Relaxed structures from a DFT study of these cases:
- the reaction Co(CH3)* + Cl* + CH4(g) → Co(CH3)2* + HCl(g) at a top Co atom (originally bonded to 5 Cl) on CoCl2(10-14)
- a top Co atom (originally bonded to 5 Cl) carrying 1 CH3 (the surface has 1 Cl fewer) on CoCl2(10-14)
- a top Co atom (originally bonded to 5 Cl) carrying 2 CH3 (the surface has 2 Cl fewer) on CoCl2(10-14)
- the reaction Co(CH3)2* → Co vacancy + Co(CH3)2(g) at a top Co atom (originally bonded to 5 Cl) on CoCl2(10-14)
- the reaction Co* + 2 Cl* → Co vacancy + CoCl2(g) at a top Co atom (originally bonded to 5 Cl) on CoCl2(10-14)
- the reaction Co* + 2 Cl* + 2 CH4(g) → Co vacancy + Co(CH3)2(g) + 2 HCl(g) at a top Co atom (originally bonded to 5 Cl) on CoCl2(10-14)
- the etch reaction CoCl2(s) + 2 CH4(g) → Co(CH3)2(g) + 2 HCl(g) of bulk CoCl2 (R-3m)

They can include metastable forms and reference structures, such as a clean host or a free molecule. Learned potentials proposed many of the starting structures, and made any amorphous part.

A slab (2 C, 46 Cl, 24 Co and 6 H atoms, net moment 72 μB), relaxed in r2SCAN+rVV10 with the first 18 atoms held:
78
Lattice="12.6963 0 0 4.9352 11.6979 0 0 0 27.5" pbc="T T F"
Cl 12.586 0.162 6.004
Cl 2.826 2.115 6
Cl 5.766 4.064 6.002
Cl 8.706 6.013 6.003
Cl 11.646 7.96 6.004
Cl 14.584 9.909 6.005
Cl 7.898 0.851 6.411
Cl 10.836 2.801 6.411
Cl 13.774 4.753 6.413
Cl 4.016 6.702 6.414
Cl 6.955 8.65 6.414
Cl 9.894 10.598 6.411
Co 10.335 0.365 6.519
Co 13.272 2.317 6.518
Co 3.514 4.268 6.518
Co 6.454 6.216 6.52
Co 9.395 8.165 6.52
Co 12.332 10.114 6.519
Co 7.806 0.989 8.792
Co 10.735 2.952 8.814
Co 13.667 4.923 8.833
Co 6.838 8.816 8.833
Co 9.794 10.75 8.814
Cl 10.198 0.564 8.858
Cl 5.437 1.408 8.887
Cl 13.132 2.525 8.851
Cl 8.341 3.335 8.889
Cl 3.375 4.486 8.858
Cl 11.275 5.298 8.87
Cl 6.306 6.43 8.859
Co 3.9 6.877 8.861
Cl 14.228 7.265 8.94
Cl 9.257 8.376 8.851
Cl 4.463 9.209 8.94
Cl 12.204 10.318 8.857
Cl 7.424 11.166 8.87
Cl 0.075 0.009 11.298
Cl 7.744 1.08 11.301
Co 5.312 1.53 11.315
Cl 2.951 1.963 11.3
Cl 10.647 3.035 11.26
Co 8.279 3.494 11.318
Cl 5.886 3.884 11.29
Cl 13.584 4.972 11.266
Co 11.21 5.378 11.319
Cl 8.797 5.841 11.3
Cl 3.839 6.968 11.334
Cl 11.714 7.732 11.298
Cl 6.826 8.911 11.266
Cl 9.753 10.865 11.26
Co 7.374 11.256 11.318
Co 14.146 7.344 11.449
Cl 14.699 9.737 11.388
Co 4.423 9.314 11.45
H 10.843 0.755 12.918
H 11.784 9.797 12.917
Co 13.701 11.244 12.986
Co 2.821 2.148 13.648
Co 5.737 4.111 13.632
Co 8.678 6.036 13.647
Co 12.676 0.136 13.677
Cl 5.278 1.673 13.728
Cl 8.159 3.584 13.729
Cl 11.045 5.445 13.736
Co 11.636 7.87 13.677
Cl 7.378 11.434 13.734
C 10.293 0.531 13.846
Cl 13.9 7.321 13.788
Cl 4.539 9.534 13.789
C 12.2 10.218 13.846
Cl 13.285 2.294 14.243
Cl 3.499 4.294 14.168
Cl 6.437 6.244 14.168
Cl 9.411 8.15 14.241
H 10.119 1.452 14.398
H 11.417 10.737 14.394
H 12.743 9.516 14.494
H 15.666 11.454 14.492

A slab (2 C, 46 Cl, 24 Co and 6 H atoms, net moment 70 μB), relaxed in r2SCAN+rVV10 with the first 18 atoms held:
78
Lattice="12.6963 0 0 4.9352 11.6979 0 0 0 27.5" pbc="T T F"
Cl 12.586 0.162 6.004
Cl 2.826 2.115 6
Cl 5.766 4.064 6.002
Cl 8.706 6.013 6.003
Cl 11.646 7.96 6.004
Cl 14.584 9.909 6.005
Cl 7.898 0.851 6.411
Cl 10.836 2.801 6.411
Cl 13.774 4.753 6.413
Cl 4.016 6.702 6.414
Cl 6.955 8.65 6.414
Cl 9.894 10.598 6.411
Co 10.335 0.365 6.519
Co 13.272 2.317 6.518
Co 3.514 4.268 6.518
Co 6.454 6.216 6.52
Co 9.395 8.165 6.52
Co 12.332 10.114 6.519
Cl 10.188 0.56 8.847
Co 7.776 1.016 8.787
Co 10.732 2.94 8.799
Cl 8.346 3.377 8.847
Co 13.68 4.925 8.827
Co 6.846 8.821 8.845
Co 9.778 10.752 8.824
Cl 5.39 1.414 8.853
Cl 13.145 2.536 8.852
Cl 3.376 4.493 8.862
Cl 11.297 5.304 8.876
Cl 6.306 6.427 8.863
Co 3.914 6.872 8.858
Cl 14.231 7.29 8.941
Cl 9.255 8.362 8.856
Cl 4.457 9.204 8.936
Cl 12.2 10.321 8.852
Cl 7.404 11.149 8.897
Cl 7.723 1.118 11.195
Cl 10.653 2.973 11.22
Cl 12.694 0.009 11.281
Co 5.337 1.496 11.291
Cl 2.965 1.911 11.347
Co 8.275 3.45 11.278
Cl 5.891 3.901 11.309
Cl 13.628 5.011 11.287
Co 11.241 5.298 11.286
Cl 3.83 6.96 11.347
Cl 6.807 8.871 11.308
Cl 9.782 10.829 11.255
Cl 8.863 5.816 11.36
Co 14.156 7.391 11.383
Cl 11.73 7.753 11.386
Co 4.43 9.329 11.386
Co 7.367 11.219 11.381
Cl 14.712 9.7 11.633
H 9.174 0.383 13.535
H 12.687 11 13.452
Co 5.406 11.627 13.514
Co 5.676 4.004 13.641
Co 11.609 7.323 13.624
Cl 5.357 1.619 13.725
Co 2.821 1.968 13.684
Cl 8.194 3.496 13.738
Cl 11.155 5.106 13.737
Co 8.648 5.835 13.69
Cl 4.423 9.55 13.857
Cl 7.645 11.255 13.875
Cl 13.873 7.496 13.951
C 13.53 11.322 14.065
Cl 3.452 4.143 14.235
Cl 6.423 6.133 14.218
Co 14.73 9.792 14.166
Cl 13.246 2.042 14.289
Cl 9.584 7.858 14.464
H 13.199 11.693 15.03
C 14.737 9.922 16.07
H 15.372 9.068 16.329
H 15.187 10.86 16.394
H 13.737 9.804 16.484

A slab (2 C, 46 Cl, 24 Co and 6 H atoms, net moment 70 μB), relaxed in r2SCAN+rVV10 with the first 18 atoms held:
78
Lattice="12.6963 0 0 4.9352 11.6979 0 0 0 27.5" pbc="T T F"
Cl 12.586 0.162 6.004
Cl 2.826 2.115 6
Cl 5.766 4.064 6.002
Cl 8.706 6.013 6.003
Cl 11.646 7.96 6.004
Cl 14.584 9.909 6.005
Cl 7.898 0.851 6.411
Cl 10.836 2.801 6.411
Cl 13.774 4.753 6.413
Cl 4.016 6.702 6.414
Cl 6.955 8.65 6.414
Cl 9.894 10.598 6.411
Co 10.335 0.365 6.519
Co 13.272 2.317 6.518
Co 3.514 4.268 6.518
Co 6.454 6.216 6.52
Co 9.395 8.165 6.52
Co 12.332 10.114 6.519
Cl 10.192 0.568 8.848
Co 7.784 1.01 8.809
Co 10.731 2.943 8.805
Co 13.682 4.914 8.822
Co 3.91 6.871 8.842
Co 6.842 8.83 8.849
Co 9.78 10.763 8.831
Cl 5.41 1.417 8.863
Cl 13.141 2.531 8.853
Cl 8.346 3.366 8.866
Cl 3.382 4.489 8.859
Cl 11.289 5.299 8.868
Cl 6.307 6.44 8.865
Cl 14.224 7.268 8.89
Cl 9.244 8.372 8.861
Cl 4.457 9.213 8.885
Cl 12.191 10.324 8.851
Cl 7.412 11.159 8.898
Cl 10.657 2.996 11.236
Cl 0.001 0.005 11.266
Cl 7.737 1.112 11.252
Co 5.341 1.516 11.305
Cl 2.975 1.946 11.312
Co 8.275 3.459 11.301
Cl 5.898 3.916 11.296
Cl 13.624 5.02 11.275
Co 11.237 5.321 11.282
Cl 8.853 5.836 11.34
Cl 3.821 6.989 11.322
Co 14.15 7.391 11.332
Cl 11.72 7.753 11.332
Cl 6.749 8.92 11.318
Co 4.372 9.354 11.326
Cl 14.657 9.738 11.313
Cl 9.775 10.854 11.268
Co 7.362 11.299 11.382
H 11.989 9.812 13.341
H 10.57 0.608 13.372
Co 5.36 11.651 13.522
Co 2.76 1.956 13.642
Co 5.608 4.056 13.616
Co 11.637 7.436 13.61
Cl 5.329 1.67 13.737
Cl 8.183 3.58 13.747
Cl 11.191 5.206 13.713
Co 8.606 5.91 13.662
Co 14.407 10.142 13.679
Cl 13.941 7.66 13.84
Cl 4.139 9.669 13.826
Cl 7.592 11.233 13.867
H 8.955 0.942 14.038
C 9.823 0.297 14.109
C 12.523 10.369 14.122
H 12.165 11.393 14.107
Cl 3.382 4.172 14.162
Cl 6.374 6.187 14.178
Cl 13.218 2.072 14.278
Cl 9.571 7.908 14.431
H 10.232 0.305 15.122
H 12.375 9.934 15.113

A slab (2 C, 46 Cl, 24 Co and 6 H atoms, net moment 68 μB), relaxed in r2SCAN+rVV10 with the first 18 atoms held:
78
Lattice="12.6963 0 0 4.9352 11.6979 0 0 0 27.5" pbc="T T F"
Cl 12.586 0.162 6.004
Cl 2.826 2.115 6
Cl 5.766 4.064 6.002
Cl 8.706 6.013 6.003
Cl 11.646 7.96 6.004
Cl 14.584 9.909 6.005
Cl 7.898 0.851 6.411
Cl 10.836 2.801 6.411
Cl 13.774 4.753 6.413
Cl 4.016 6.702 6.414
Cl 6.955 8.65 6.414
Cl 9.894 10.598 6.411
Co 10.335 0.365 6.519
Co 13.272 2.317 6.518
Co 3.514 4.268 6.518
Co 6.454 6.216 6.52
Co 9.395 8.165 6.52
Co 12.332 10.114 6.519
Cl 11.263 5.33 8.742
Co 7.798 1.017 8.821
Co 10.739 2.978 8.826
Co 13.646 4.919 8.817
Co 3.901 6.861 8.829
Co 6.835 8.811 8.823
Co 9.792 10.759 8.819
Cl 10.188 0.582 8.86
Cl 5.409 1.414 8.887
Cl 13.138 2.538 8.856
Cl 8.347 3.37 8.879
Cl 3.369 4.489 8.859
Cl 6.31 6.433 8.859
Cl 14.22 7.271 8.901
Cl 9.242 8.382 8.858
Cl 4.449 9.213 8.883
Cl 12.189 10.325 8.859
Cl 7.406 11.159 8.878
Co 11.228 5.392 11.103
Cl 7.732 1.109 11.273
Co 5.361 1.512 11.323
Cl 2.958 1.939 11.308
Cl 10.68 3.076 11.291
Co 8.312 3.459 11.293
Cl 5.905 3.904 11.315
Cl 13.58 4.992 11.285
Cl 8.858 5.882 11.317
Cl 3.855 6.95 11.288
Co 14.165 7.343 11.339
Cl 11.707 7.732 11.323
Cl 6.753 8.914 11.287
Co 4.342 9.324 11.312
Cl 9.729 10.856 11.279
Co 7.346 11.257 11.306
Cl 4.945 11.695 11.282
Cl 14.671 9.697 11.443
H 10.431 0.387 12.948
Co 12.644 0.113 13.609
Co 2.751 2.123 13.632
Co 5.633 4.064 13.622
Co 8.483 5.851 13.557
Co 11.906 8.087 13.563
Cl 7.292 11.393 13.749
Cl 5.243 1.685 13.768
Cl 8.213 3.568 13.761
Cl 14.09 7.414 13.795
Cl 4.229 9.529 13.773
Co 14.635 9.902 13.943
C 10.096 0.085 13.953
Cl 12.37 10.226 13.989
Cl 13.179 2.277 14.137
Cl 3.397 4.28 14.144
H 9.232 0.706 14.196
Cl 6.342 6.213 14.195
Cl 10.224 6.914 14.588
H 10.843 0.321 14.738
C 14.692 9.903 15.869
H 14.293 8.94 16.194
H 15.722 10.01 16.211
H 14.079 10.711 16.268

A slab (2 C, 46 Cl, 24 Co and 6 H atoms, net moment 70 μB), relaxed in r2SCAN+rVV10 with the first 18 atoms held:
78
Lattice="12.6963 0 0 4.9352 11.6979 0 0 0 27.5" pbc="T T F"
Cl 12.586 0.162 6.004
Cl 2.826 2.115 6
Cl 5.766 4.064 6.002
Cl 8.706 6.013 6.003
Cl 11.646 7.96 6.004
Cl 14.584 9.909 6.005
Cl 7.898 0.851 6.411
Cl 10.836 2.801 6.411
Cl 13.774 4.753 6.413
Cl 4.016 6.702 6.414
Cl 6.955 8.65 6.414
Cl 9.894 10.598 6.411
Co 10.335 0.365 6.519
Co 13.272 2.317 6.518
Co 3.514 4.268 6.518
Co 6.454 6.216 6.52
Co 9.395 8.165 6.52
Co 12.332 10.114 6.519
Co 7.796 1.018 8.802
Co 10.731 2.974 8.83
Co 13.648 4.926 8.848
Co 3.904 6.862 8.847
Co 6.838 8.8 8.823
Cl 12.21 10.323 8.846
Co 9.809 10.75 8.799
Cl 10.2 0.573 8.853
Cl 5.403 1.413 8.858
Cl 13.142 2.533 8.859
Cl 8.342 3.362 8.858
Cl 3.365 4.489 8.865
Cl 11.287 5.306 8.899
Cl 6.3 6.428 8.862
Cl 14.237 7.277 8.888
Cl 9.242 8.37 8.851
Cl 4.458 9.214 8.926
Cl 7.414 11.153 8.872
Cl 7.719 1.093 11.233
Cl 11.752 7.807 11.226
Cl 9.796 10.829 11.224
Cl 0.068 0.015 11.347
Co 5.358 1.506 11.298
Cl 2.946 1.899 11.349
Cl 10.65 3.013 11.262
Co 8.283 3.456 11.302
Cl 5.851 3.875 11.297
Cl 13.598 5.037 11.317
Cl 8.794 5.804 11.299
Cl 3.832 6.987 11.338
Co 14.126 7.387 11.318
Cl 6.783 8.892 11.282
Co 7.436 11.205 11.281
Co 11.165 5.418 11.401
Co 4.4 9.322 11.382
Cl 14.731 9.755 11.415
H 10.193 0.415 12.87
Co 11.572 7.331 13.452
Co 5.864 4.19 13.617
Co 8.874 6.007 13.625
Co 5.373 11.667 13.605
Cl 5.326 1.601 13.741
Co 3.013 2.123 13.679
Cl 8.153 3.525 13.732
Cl 7.599 11.209 13.72
Cl 13.862 7.652 13.812
Co 14.473 9.989 13.828
C 9.806 0.227 13.876
Cl 11.12 5.134 13.89
Cl 4.31 9.654 13.891
H 8.889 0.788 14.039
Cl 3.615 4.282 14.214
Cl 6.595 6.294 14.161
Cl 9.617 8.134 14.21
Cl 13.477 2.05 14.433
H 10.538 0.498 14.639
H 12.621 10.228 15.367
C 13.696 10.295 15.562
H 14.049 9.41 16.1
H 13.926 11.2 16.112

A slab (2 C, 46 Cl, 24 Co and 6 H atoms, net moment 70 μB), relaxed in r2SCAN+rVV10 with the first 18 atoms held:
78
Lattice="12.6963 0 0 4.9352 11.6979 0 0 0 27.5" pbc="T T F"
Cl 12.586 0.162 6.004
Cl 2.826 2.115 6
Cl 5.766 4.064 6.002
Cl 8.706 6.013 6.003
Cl 11.646 7.96 6.004
Cl 14.584 9.909 6.005
Cl 7.898 0.851 6.411
Cl 10.836 2.801 6.411
Cl 13.774 4.753 6.413
Cl 4.016 6.702 6.414
Cl 6.955 8.65 6.414
Cl 9.894 10.598 6.411
Co 10.335 0.365 6.519
Co 13.272 2.317 6.518
Co 3.514 4.268 6.518
Co 6.454 6.216 6.52
Co 9.395 8.165 6.52
Co 12.332 10.114 6.519
Co 7.787 1.007 8.798
Co 10.733 2.934 8.805
Co 13.672 4.943 8.837
Co 6.854 8.807 8.828
Co 9.797 10.749 8.818
Cl 10.196 0.557 8.85
Cl 5.404 1.409 8.854
Cl 13.14 2.542 8.854
Cl 8.347 3.365 8.851
Cl 3.362 4.492 8.86
Cl 11.284 5.303 8.879
Cl 6.302 6.423 8.859
Co 3.894 6.871 8.864
Cl 9.268 8.363 8.85
Cl 4.466 9.202 8.919
Cl 12.204 10.315 8.857
Cl 7.423 11.149 8.875
Cl 14.218 7.299 8.978
Cl 7.718 1.104 11.219
Cl 10.647 2.976 11.228
Co 5.341 1.513 11.296
Cl 2.963 1.934 11.278
Co 8.267 3.438 11.285
Cl 5.885 3.899 11.292
Cl 13.594 5.021 11.303
Co 11.219 5.308 11.29
Cl 8.837 5.806 11.342
Cl 3.814 6.935 11.334
Cl 6.862 8.876 11.254
Cl 9.764 10.849 11.263
Co 7.382 11.237 11.334
Cl 5.015 11.663 11.322
Cl 11.702 7.751 11.363
Co 4.45 9.306 11.368
Co 14.154 7.404 11.488
Cl 14.796 9.784 11.556
H 12.967 10.801 13.482
Co 2.714 2.086 13.602
Co 5.651 4.023 13.626
Co 11.58 7.359 13.622
Cl 5.253 1.64 13.721
Cl 8.151 3.502 13.732
Cl 11.083 5.139 13.74
Co 8.634 5.858 13.683
Cl 4.621 9.217 13.743
Co 17.592 11.641 13.698
Co 15.413 10.517 13.776
Cl 7.36 11.373 13.766
H 8.758 0.688 13.874
Cl 13.794 7.594 13.92
Cl 13.168 2.245 14.044
C 13.684 11.325 14.118
Cl 3.413 4.231 14.154
Cl 6.412 6.139 14.208
Cl 9.526 7.913 14.407
H 13.432 11.194 15.173
C 16.081 11.523 15.302
H 10.679 0.783 15.518
H 17.173 11.598 15.552
H 15.732 10.769 16.023

A molecule (2 C, 1 Co and 6 H atoms, net moment 3 μB), relaxed in r2SCAN+rVV10:
9
pbc="F F F"
Co 0.009 -0.447 0.526
C -1.663 -0.582 -0.46
H -1.769 -1.605 -0.832
H -2.491 -0.354 0.218
H -1.679 0.113 -1.3
C 1.663 0.579 0.464
H 1.781 1.111 1.412
H 2.5 -0.112 0.328
H 1.648 1.297 -0.356

A molecule (2 C, 1 Co and 6 H atoms, net moment 1 μB), relaxed in r2SCAN+rVV10:
9
pbc="F F F"
Co 0.179 -0.699 0.53
C 1.434 0.642 0.299
H 1.859 0.707 -0.704
H 1.123 1.628 0.647
H 2.193 0.227 0.994
C -1.447 -0.586 -0.347
H -1.393 -0.679 -1.433
H -1.887 -1.511 0.08
H -2.061 0.271 -0.066
